Relaxed surfaces of FeNi (P4/mmm)

Miller indices refer to the conventional cell with roughly a = 2.5 Å, c = 3.6 Å. A slab's termination, or an adsorbate's site, needn't be the most stable one. Unless it was free, the lattice is the bulk crystal's, which may come from another functional.

A (101) slab (5 Fe and 5 Ni atoms, net moment 18.2 μB), relaxed in r2SCAN:
10
Lattice="2.513 0 0 0 4.3359 0 0 0 22.3315" pbc="T T F"
Fe 0 0.143 7.049
Ni 1.256 2.291 7.129
Ni 1.256 0.671 9.089
Fe 0 2.845 9.146
Fe 0 1.423 11.166
Ni 1.256 3.591 11.166
Fe 0 0 13.185
Ni 1.256 2.175 13.242
Ni 1.256 0.554 15.202
Fe 0 2.703 15.283

A (101) slab with O added as an adsorbate (20 Fe, 20 Ni and 1 O atoms, net moment 73.2 μB), relaxed in r2SCAN with the first 24 atoms held:
41
Lattice="5.026 4.3359 0 -5.026 4.3359 0 0 0 22.3315" pbc="T T F"
Fe 0 0.143 5.799
Fe -2.513 4.479 5.799
Fe 0 4.479 5.799
Fe 2.513 4.479 5.799
Ni -1.256 2.291 5.879
Ni 1.256 2.291 5.879
Ni -1.256 6.627 5.879
Ni 1.256 6.627 5.879
Ni -3.769 5.007 7.839
Ni -1.256 5.007 7.839
Ni 1.256 5.007 7.839
Ni 3.769 5.007 7.839
Fe -2.513 2.845 7.896
Fe 0 2.845 7.896
Fe 2.513 2.845 7.896
Fe 0 7.181 7.896
Fe 0 1.423 9.916
Ni -3.769 3.591 9.916
Ni -1.256 3.591 9.916
Ni 1.256 3.591 9.916
Ni 3.769 3.591 9.916
Fe -2.513 5.759 9.916
Fe 0 5.759 9.916
Fe 2.513 5.759 9.916
Fe -2.521 4.327 11.946
Fe 0.001 4.334 11.917
Fe 2.512 4.334 11.917
Fe 0.008 8.663 11.946
Ni -1.258 2.175 11.998
Ni 1.256 2.152 11.989
Ni -1.255 6.511 11.998
Ni 1.256 6.515 12.015
Ni -1.229 4.893 13.918
Ni 1.256 4.852 13.92
Ni 3.742 4.893 13.918
Fe 0.013 2.704 14.009
Fe 2.5 2.704 14.009
Ni -3.769 4.956 14.033
Fe -2.471 2.681 14.095
Fe -0.042 7.017 14.095
O -3.769 3.454 15.179

A (101) slab with O added as an adsorbate (20 Fe, 20 Ni and 1 O atoms, net moment 73.3 μB), relaxed in r2SCAN with the first 24 atoms held:
41
Lattice="5.026 4.3359 0 -5.026 4.3359 0 0 0 22.3315" pbc="T T F"
Fe 0 0.143 5.799
Fe -2.513 4.479 5.799
Fe 0 4.479 5.799
Fe 2.513 4.479 5.799
Ni -1.256 2.291 5.879
Ni 1.256 2.291 5.879
Ni -1.256 6.627 5.879
Ni 1.256 6.627 5.879
Ni -3.769 5.007 7.839
Ni -1.256 5.007 7.839
Ni 1.256 5.007 7.839
Ni 3.769 5.007 7.839
Fe -2.513 2.845 7.896
Fe 0 2.845 7.896
Fe 2.513 2.845 7.896
Fe 0 7.181 7.896
Fe 0 1.423 9.916
Ni -3.769 3.591 9.916
Ni -1.256 3.591 9.916
Ni 1.256 3.591 9.916
Ni 3.769 3.591 9.916
Fe -2.513 5.759 9.916
Fe 0 5.759 9.916
Fe 2.513 5.759 9.916
Fe -2.531 4.323 11.924
Fe 0.018 4.323 11.924
Fe 2.538 4.334 11.945
Fe 5.001 4.334 11.945
Ni -1.256 2.187 12.037
Ni 1.255 2.181 11.995
Ni -1.256 6.485 11.955
Ni 1.258 6.517 11.995
Ni -3.743 4.865 13.918
Ni -1.256 4.901 13.906
Ni 1.23 4.865 13.918
Fe 2.541 2.697 14.003
Fe -0.028 7.033 14.003
Fe -2.554 2.695 14.121
Fe 0.041 2.695 14.121
Ni 3.769 4.819 14.051
O -1.256 1.995 15.239

A (101) slab (20 Fe and 20 Ni atoms, net moment 73.2 μB), relaxed in r2SCAN with the first 24 atoms held:
40
Lattice="5.026 4.3359 0 -5.026 4.3359 0 0 0 22.3315" pbc="T T F"
Fe 0 0.143 5.799
Fe -2.513 4.479 5.799
Fe 0 4.479 5.799
Fe 2.513 4.479 5.799
Ni -1.256 2.291 5.879
Ni 1.256 2.291 5.879
Ni -1.256 6.627 5.879
Ni 1.256 6.627 5.879
Ni -3.769 5.007 7.839
Ni -1.256 5.007 7.839
Ni 1.256 5.007 7.839
Ni 3.769 5.007 7.839
Fe -2.513 2.845 7.896
Fe 0 2.845 7.896
Fe 2.513 2.845 7.896
Fe 0 7.181 7.896
Fe 0 1.423 9.916
Ni -3.769 3.591 9.916
Ni -1.256 3.591 9.916
Ni 1.256 3.591 9.916
Ni 3.769 3.591 9.916
Fe -2.513 5.759 9.916
Fe 0 5.759 9.916
Fe 2.513 5.759 9.916
Fe -5.025 4.335 11.937
Fe -2.514 4.335 11.937
Fe 0 4.336 11.935
Fe 2.513 4.336 11.935
Ni -1.257 2.175 11.995
Ni 1.256 2.173 11.994
Ni -1.256 6.511 11.995
Ni 1.256 6.511 11.996
Fe -2.513 2.701 14.039
Fe 0 2.701 14.035
Fe 2.513 2.701 14.035
Ni -3.769 4.888 13.955
Ni -1.257 4.888 13.952
Ni 1.256 4.888 13.952
Ni 3.77 4.888 13.952
Fe 0 7.037 14.039
